Relaxed structures: Cmc21 Al4CO4(010) on P42/mnm TiO2(100)

1 cell of Al4CO4(010) on 4 of TiO2(100), with [100] along [001]; the film is strained by +3.2% and +1.1% in the plane and −2.3% along its normal. The learned potential PET-MAD placed the film on the substrate, for up to three pairs of terminations. DFT then relaxed up to 6 Å on each side of the interface, with the rest of the substrate held and the rest of the film rigid, and the same atoms of each slab alone.

The interface (40 Al, 10 C, 104 O and 32 Ti atoms), relaxed in r2SCAN+rVV10:
186
Lattice="5.9148 0 0 0 9.175 0 0 0 53.76" pbc="T T F"
O 2.956 1.715 7.205
O 5.913 1.715 7.205
O 2.956 6.302 7.205
O 5.913 6.302 7.205
Ti 1.475 2.211 8.18
Ti 4.433 2.211 8.18
Ti 1.475 6.798 8.18
Ti 4.433 6.798 8.18
O 0.003 3.413 8.961
O 2.96 3.413 8.961
O 0.003 8 8.961
O 2.96 8 8.961
O 1.48 1.005 9.548
O 4.437 1.005 9.548
O 1.48 5.592 9.548
O 4.437 5.592 9.548
Ti 2.948 4.555 10.421
Ti 5.905 4.555 10.421
Ti 2.948 9.142 10.421
Ti 5.905 9.142 10.421
O 1.478 3.74 11.316
O 4.436 3.74 11.316
O 1.478 8.327 11.316
O 4.436 8.327 11.316
O 0.001 1.45 11.83
O 2.958 1.45 11.83
O 0.001 6.037 11.83
O 2.958 6.037 11.83
Ti 1.479 2.294 12.735
Ti 4.436 2.294 12.735
Ti 1.479 6.881 12.735
Ti 4.436 6.881 12.735
O 0 3.192 13.633
O 2.957 3.192 13.633
O 0 7.779 13.633
O 2.957 7.779 13.633
O 1.479 0.898 14.131
O 4.436 0.898 14.131
O 1.479 5.485 14.131
O 4.436 5.485 14.131
Ti 0 0 15.029
Ti 2.957 0 15.029
Ti 0 4.588 15.029
Ti 2.957 4.588 15.029
O 1.479 3.689 15.927
O 4.436 3.689 15.927
O 1.479 8.277 15.927
O 4.436 8.277 15.927
O 0 1.396 16.424
O 2.957 1.396 16.424
O 0 5.983 16.424
O 2.957 5.983 16.424
Ti 1.479 2.294 17.322
Ti 4.436 2.294 17.322
Ti 1.479 6.881 17.322
Ti 4.436 6.881 17.322
O 0 3.192 18.22
O 2.957 3.192 18.22
O 0 7.779 18.22
O 2.957 7.779 18.22
O 1.479 0.898 18.718
O 4.436 0.898 18.718
O 1.479 5.485 18.718
O 4.436 5.485 18.718
Ti 0 0 19.616
Ti 2.957 0 19.616
Ti 0 4.588 19.616
Ti 2.957 4.588 19.616
O 1.491 3.715 20.499
O 4.436 3.702 20.49
O 1.465 8.249 20.496
O 4.45 8.253 20.543
O 2.949 1.33 21.009
O 0.016 1.383 20.965
O 5.889 6.015 21.045
O 2.999 5.936 21.163
Ti 1.481 2.204 21.899
Ti 4.578 2.347 21.946
Ti 4.511 6.878 21.917
Ti 1.572 6.99 21.914
O 0.039 3.193 22.738
O 2.983 3.17 22.751
O 2.955 7.877 22.83
O 0.016 7.788 22.91
O 1.395 0.944 23.321
O 4.572 0.99 23.324
O 1.362 5.639 23.263
O 4.46 5.565 23.572
Ti 2.826 4.701 23.717
Ti 3.061 0.236 24.125
Ti 0.072 8.963 24.321
Ti 0.057 4.97 24.733
O 1.928 4.156 25.142
O 4.424 8.661 25.227
O 1.645 8.576 25.317
O 2.746 1.683 25.493
O 5.867 6.254 25.909
C 5.453 3.587 26.143
Al 1.313 2.733 26.308
Al 3.94 2.533 26.592
Al 2.462 0.152 26.887
O 0.987 1.131 27.244
Al 5.54 5.2 27.336
O 2.593 3.365 27.419
O 4.003 1 27.507
O 2.539 8.005 28.081
Al 5.544 0.731 28.327
O 4.079 5.63 28.278
O 1.049 5.549 28.387
Al 2.593 4.593 28.658
Al 1.237 7.225 29.086
Al 3.912 7.283 29.051
O 5.581 2.173 29.433
C 5.554 8.261 29.384
O 2.602 6.757 30.267
C 2.628 3.731 30.399
Al 1.009 2.712 30.587
Al 4.239 2.708 30.59
Al 5.577 0.054 31.091
O 1.161 1.095 31.402
O 4.083 1.093 31.4
O 5.58 3.549 31.445
Al 2.623 5.355 31.48
Al 2.621 0.77 32.423
O 1.162 5.68 32.505
O 4.084 5.682 32.504
O 5.581 8.135 32.459
Al 5.579 4.659 32.798
Al 1.007 7.301 33.323
Al 4.24 7.303 33.324
C 2.623 8.327 33.546
O 2.622 2.197 33.551
C 5.58 3.737 34.512
O 5.581 6.782 34.505
Al 1.283 2.714 34.733
Al 3.963 2.714 34.733
Al 2.623 0.071 35.259
O 1.126 1.093 35.553
O 4.118 1.095 35.554
O 2.623 3.549 35.598
Al 5.58 5.355 35.633
Al 5.579 0.77 36.576
O 2.624 8.135 36.611
O 1.127 5.682 36.656
O 4.119 5.68 36.657
Al 2.622 4.659 36.951
Al 1.283 7.303 37.477
Al 3.965 7.301 37.476
O 5.58 2.197 37.703
C 5.58 8.327 37.698
C 2.623 3.737 38.664
O 2.623 6.782 38.657
Al 1.006 2.714 38.885
Al 4.241 2.714 38.886
Al 5.58 0.071 39.411
O 1.161 1.095 39.706
O 4.083 1.093 39.705
O 5.58 3.549 39.75
Al 2.623 5.355 39.785
Al 2.621 0.77 40.728
O 1.162 5.68 40.809
O 4.084 5.682 40.809
O 5.581 8.135 40.764
Al 5.579 4.659 41.103
Al 1.015 7.302 41.611
Al 4.232 7.303 41.612
C 2.622 8.326 41.867
O 2.623 2.169 41.973
O 5.58 6.759 42.732
C 5.58 3.653 42.794
Al 1.276 2.643 43.156
Al 3.97 2.644 43.158
Al 2.622 9.157 43.643
Al 5.579 5.318 43.797
O 1.086 0.995 43.913
O 4.158 0.994 43.913
O 2.621 3.386 44.206
O 1.087 5.624 44.734
O 4.155 5.624 44.733
Al 5.579 0.274 44.757
O 2.621 8.085 45.027
Al 2.622 4.905 45.149
Al 1.263 7.138 45.805
Al 3.981 7.139 45.802
C 5.579 8.096 46.005
O 2.622 6.118 46.577

The strained slab of Cmc21 Al4CO4(010) alone (40 Al, 10 C and 40 O atoms), relaxed in r2SCAN+rVV10:
90
Lattice="5.9148 0 0 0 9.175 0 0 0 34.56" pbc="T T F"
O 2.653 1.574 6.803
C 5.61 3.553 7.377
Al 1.297 2.594 7.573
Al 4.008 2.595 7.574
Al 2.652 0.382 8.232
O 2.652 3.526 8.367
O 1.116 1.087 8.644
O 4.186 1.089 8.647
Al 5.611 4.908 8.623
O 2.653 8.037 9.173
O 1.125 5.639 9.448
O 4.182 5.639 9.447
Al 5.61 0.777 9.586
Al 2.654 4.621 9.731
Al 1.308 7.281 10.215
Al 3.998 7.281 10.215
C 5.611 8.282 10.582
O 5.612 2.199 10.669
O 2.653 6.804 11.404
C 2.655 3.788 11.512
Al 1.044 2.761 11.772
Al 4.266 2.761 11.772
Al 5.612 0.105 12.277
O 1.193 1.145 12.577
O 4.115 1.144 12.576
O 5.613 3.599 12.621
Al 2.655 5.405 12.656
Al 2.654 0.821 13.599
O 5.614 8.186 13.634
O 1.194 5.731 13.68
O 4.116 5.733 13.679
Al 5.612 4.71 13.974
Al 1.04 7.351 14.499
Al 4.273 7.353 14.5
O 2.655 2.248 14.726
C 2.655 8.377 14.721
C 5.613 3.788 15.687
O 5.613 6.833 15.68
Al 1.315 2.764 15.909
Al 3.995 2.764 15.908
Al 2.655 0.122 16.434
O 1.158 1.144 16.728
O 4.15 1.145 16.73
O 2.655 3.599 16.773
Al 5.613 5.405 16.808
Al 5.611 0.821 17.751
O 1.159 5.733 17.832
O 4.151 5.731 17.832
O 2.656 8.186 17.787
Al 2.654 4.71 18.126
Al 1.315 7.353 18.652
Al 3.997 7.351 18.651
O 5.612 2.248 18.879
C 5.613 8.377 18.874
C 2.655 3.788 19.84
O 2.655 6.833 19.833
Al 1.038 2.764 20.061
Al 4.273 2.764 20.061
Al 5.612 0.122 20.587
O 1.193 1.145 20.882
O 4.115 1.144 20.881
O 5.613 3.599 20.926
Al 2.655 5.405 20.961
Al 2.654 0.821 21.904
O 5.614 8.186 21.939
O 1.194 5.731 21.985
O 4.116 5.733 21.984
Al 5.612 4.71 22.279
Al 1.047 7.352 22.787
Al 4.265 7.354 22.788
C 2.655 8.377 23.042
O 2.655 2.219 23.148
O 5.613 6.809 23.907
C 5.612 3.703 23.97
Al 1.308 2.693 24.331
Al 4.002 2.695 24.333
Al 2.655 0.033 24.819
Al 5.611 5.368 24.973
O 1.118 1.045 25.089
O 4.191 1.045 25.088
O 2.653 3.436 25.381
Al 5.612 0.324 25.932
O 1.12 5.675 25.909
O 4.187 5.675 25.909
O 2.653 8.135 26.203
Al 2.654 4.956 26.325
Al 1.296 7.188 26.98
Al 4.013 7.189 26.978
C 5.611 8.146 27.18
O 2.654 6.168 27.753
